Relaxed crystal structures

LuNi2B2 (C2/c), relaxed in r2SCAN:
{"group": "C2/c", "cell": {"a": 8.277, "b": 5.126, "c": 6.878, "beta": 127.59}, "sites": [["Lu", "4e", 0, 0.1335, 0.25], ["Ni", "8f", 0.1766, 0.3449, 0.7993], ["B", "8f", 0.1045, 0.4237, 0.0237]]}

BaRh2B2 (I4/mmm), relaxed in r2SCAN:
{"group": "I4/mmm", "cell": {"a": 3.908, "c": 11.454}, "sites": [["Ba", "2a", 0, 0, 0], ["Rh", "4d", 0, 0.5, 0.25], ["B", "4e", 0, 0, 0.3172]]}

SrRu2B2 (Fddd), relaxed in r2SCAN:
{"group": "Fddd", "origin": 2, "cell": {"a": 6.312, "b": 9.499, "c": 10.121}, "sites": [["Sr", "8a", 0.125, 0.125, 0.125], ["Ru", "16g", 0.125, 0.125, 0.4901], ["B", "16f", 0.125, 0.4536, 0.125]]}

Mo2RuB2 (P4/mbm), relaxed in r2SCAN:
{"group": "P4/mbm", "cell": {"a": 5.88, "c": 3.2}, "sites": [["Ru", "2a", 0, 0, 0], ["Mo", "4h", 0.1726, 0.6726, 0.5], ["B", "4g", 0.3873, 0.8873, 0]]}

Nb2RuB2 (P4/mbm), relaxed in r2SCAN:
{"group": "P4/mbm", "cell": {"a": 5.857, "c": 3.457}, "sites": [["Ru", "2a", 0, 0, 0], ["Nb", "4h", 0.1767, 0.6767, 0.5], ["B", "4g", 0.3866, 0.8866, 0]]}

Ru2ZnB2 (Cmmm), relaxed in r2SCAN:
{"group": "Cmmm", "cell": {"a": 2.949, "b": 12.518, "c": 2.844}, "sites": [["Zn", "2a", 0, 0, 0], ["Ru", "4j", 0, 0.3554, 0.5], ["B", "4i", 0, 0.2082, 0]]}

NbRh2B2 (Cc), relaxed in r2SCAN:
{"group": "Cc", "cell": {"a": 8.153, "b": 4.74, "c": 5.988, "beta": 102.29}, "sites": [["Nb", "4a", 0, 0.1132, 0], ["Rh", "4a", 0.1905, 0.6124, 0.1864], ["Rh", "4a", 0.3463, 0.1079, 0.0961], ["B", "4a", 0.0121, 0.3712, 0.3528], ["B", "4a", 0.1986, 0.1933, 0.3541]]}

MoRh2B2 (Cc), relaxed in r2SCAN:
{"group": "Cc", "cell": {"a": 8.025, "b": 4.616, "c": 6.051, "beta": 103.6}, "sites": [["Mo", "4a", 0, 0.1112, 0], ["Rh", "4a", 0.1902, 0.6176, 0.186], ["Rh", "4a", 0.3446, 0.1175, 0.0955], ["B", "4a", 0.0025, 0.3593, 0.3462], ["B", "4a", 0.1947, 0.1811, 0.351]]}

Mo2AlB2 (Cmmm), relaxed in r2SCAN:
{"group": "Cmmm", "cell": {"a": 3.069, "b": 11.498, "c": 3.132}, "sites": [["Al", "2a", 0, 0, 0], ["Mo", "4j", 0, 0.3564, 0.5], ["B", "4i", 0, 0.2069, 0]]}
